Relaxed crystal structures

As2Se2S (C2/m), relaxed in HSE06+D3:
{"group": "C2/m", "cell": {"a": 13.169, "b": 3.636, "c": 9.163, "beta": 96.33}, "sites": [["As", "4i", 0.1053, 0, 0.4282], ["As", "4i", 0.2944, 0, 0.8663], ["Se", "4i", 0.2715, 0, 0.3369], ["Se", "4i", 0.479, 0, 0.7226], ["S", "4i", 0.1386, 0, 0.9595]]}

Ag2HgGeTe2S2 (C2), relaxed in HSE06+D3:
{"group": "C2", "cell": {"a": 13.229, "b": 5.852, "c": 5.846, "beta": 114.54}, "sites": [["Ag", "4c", 0.2469, 0, 0.3186], ["Hg", "2a", 0, 0.4374, 0], ["Ge", "2b", 0, 0.9284, 0.5], ["Te", "4c", 0.1372, 0.1886, 0.845], ["S", "4c", 0.1059, 0.7327, 0.3587]]}

CdGaAsS (R3m), relaxed in HSE06+D3:
{"group": "R3m", "cell": {"a": 4.006, "c": 19.967}, "sites": [["Cd", "3a", 0, 0, 0], ["Ga", "3a", 0, 0, 0.4995], ["As", "3a", 0, 0, 0.8708], ["S", "3a", 0, 0, 0.3839]]}

CdGaAsS (Pca21), relaxed in HSE06+D3:
{"group": "Pca2_1", "cell": {"a": 6.963, "b": 8.055, "c": 6.596}, "sites": [["Ga", "4a", 0.0797, 0.1168, 0], ["Cd", "4a", 0.0868, 0.6375, 0.0248], ["As", "4a", 0.097, 0.1166, 0.3672], ["S", "4a", 0.0653, 0.6342, 0.4093]]}

Cu2ZnSiSe2S2 (C2), relaxed in HSE06+D3:
{"group": "C2", "cell": {"a": 11.933, "b": 5.311, "c": 5.318, "beta": 115.91}, "sites": [["Cu", "4c", 0.25, 0, 0.2797], ["Zn", "2a", 0, 0.4924, 0], ["Si", "2b", 0, 0.0144, 0.5], ["Se", "4c", 0.127, 0.7692, 0.8617], ["S", "4c", 0.1189, 0.2379, 0.3849]]}

MgCd4S5 (I-4), relaxed in HSE06+D3:
{"group": "I-4", "cell": {"a": 9.112, "c": 5.759}, "sites": [["Mg", "2a", 0, 0, 0], ["Cd", "8g", 0.1006, 0.2978, 0.5007], ["S", "2c", 0, 0.5, 0.25], ["S", "8g", 0.0965, 0.8054, 0.7589]]}
